Relaxed structures: In0.5625Ga0.4375As0.0625Sb0.9375/In0.125Al0.875As0.4375Sb0.5625 on In0.125Al0.875Sb(001)

Each layer is strained to the substrate's lattice, and an alloy is one quasirandom cell.

A superlattice of the two layers (Al20As12Ga10In18Sb36), relaxed in r2SCAN:
96
Lattice="8.7823 0 0 0 8.7823 0 0 0 36.5434" pbc="T T T"
In 0.002 4.289 0.73
Ga 4.417 4.37 0.746
Ga 4.455 0.011 0.76
In 8.731 0.089 0.841
Sb 2.322 0.015 2.305
Sb 2.297 4.371 2.284
Sb 6.511 4.419 2.358
Sb 6.466 8.741 2.491
In 2.287 2.205 4.013
Ga 6.531 6.521 3.961
In 2.234 6.573 3.973
In 6.515 2.251 4.108
Sb 8.681 6.558 5.509
Sb 4.476 6.465 5.641
Sb 0.043 2.219 5.659
Sb 4.359 2.323 5.85
In 0.075 4.441 7.349
In 4.424 8.725 7.265
In 8.743 8.734 7.258
Ga 4.329 4.461 7.382
As 2.305 4.507 8.832
Sb 6.494 4.402 8.923
Sb 2.202 8.67 8.909
Sb 6.573 0 9.011
In 2.253 2.31 10.368
Ga 2.261 6.468 10.362
Ga 6.534 2.223 10.454
Ga 6.553 6.566 10.451
Sb 0.032 6.519 11.805
Sb 8.699 2.243 11.924
Sb 4.388 6.566 11.99
Sb 4.478 2.206 12.107
In 8.778 8.727 13.5
Ga 4.444 4.43 13.569
In 8.721 4.435 13.63
Ga 4.4 8.736 13.555
Sb 2.306 4.4 15.086
Sb 2.275 8.773 15.108
Sb 6.509 8.645 15.167
Sb 6.461 4.513 15.268
In 2.243 2.214 16.784
In 6.533 2.154 16.765
In 2.245 6.569 16.812
Ga 6.507 6.616 16.882
Sb 8.771 2.276 18.412
Sb 8.704 6.524 18.379
Sb 4.393 2.175 18.536
Sb 4.436 6.62 18.551
In 0.063 0.007 20.033
Al 4.416 4.372 20.004
Al 8.735 4.4 19.987
Al 4.298 0.035 20.086
As 2.278 0.107 21.509
Sb 2.188 4.305 21.459
Sb 6.496 0.013 21.584
Sb 6.571 4.376 21.582
Al 2.215 2.094 23.002
In 2.279 6.684 22.967
Al 6.571 2.169 23.113
Al 6.469 6.607 23.065
As 0.02 2.126 24.358
As 4.37 2.155 24.374
As 4.454 6.629 24.487
Sb 8.708 6.62 24.501
Al 4.389 4.367 25.614
Al 0.003 4.224 25.721
Al 4.399 0.031 25.783
Al 8.774 0.134 25.884
As 2.227 0.047 27.123
As 6.551 0.058 27.143
Sb 2.236 4.361 27.142
Sb 6.544 4.348 27.167
Al 2.209 6.711 28.467
Al 6.563 6.725 28.501
Al 2.316 2.088 28.572
Al 6.449 2.071 28.603
Sb 8.781 2.212 29.943
As 4.373 2.127 29.991
Sb 0.014 6.581 29.974
Sb 4.365 6.644 30.03
Al 4.388 4.245 31.329
Al 4.297 0.141 31.498
Al 8.768 4.375 31.475
In 0.084 0.027 31.671
Sb 2.244 4.265 32.903
Sb 6.52 4.348 32.947
As 2.359 0.146 33.032
Sb 6.432 0.03 33.074
In 2.386 6.655 34.391
Al 2.27 2.123 34.524
Al 6.403 6.558 34.461
Al 6.552 2.208 34.568
As 0.014 2.154 35.727
Sb 8.712 6.614 35.754
As 4.419 2.196 35.934
As 4.484 6.578 36.008
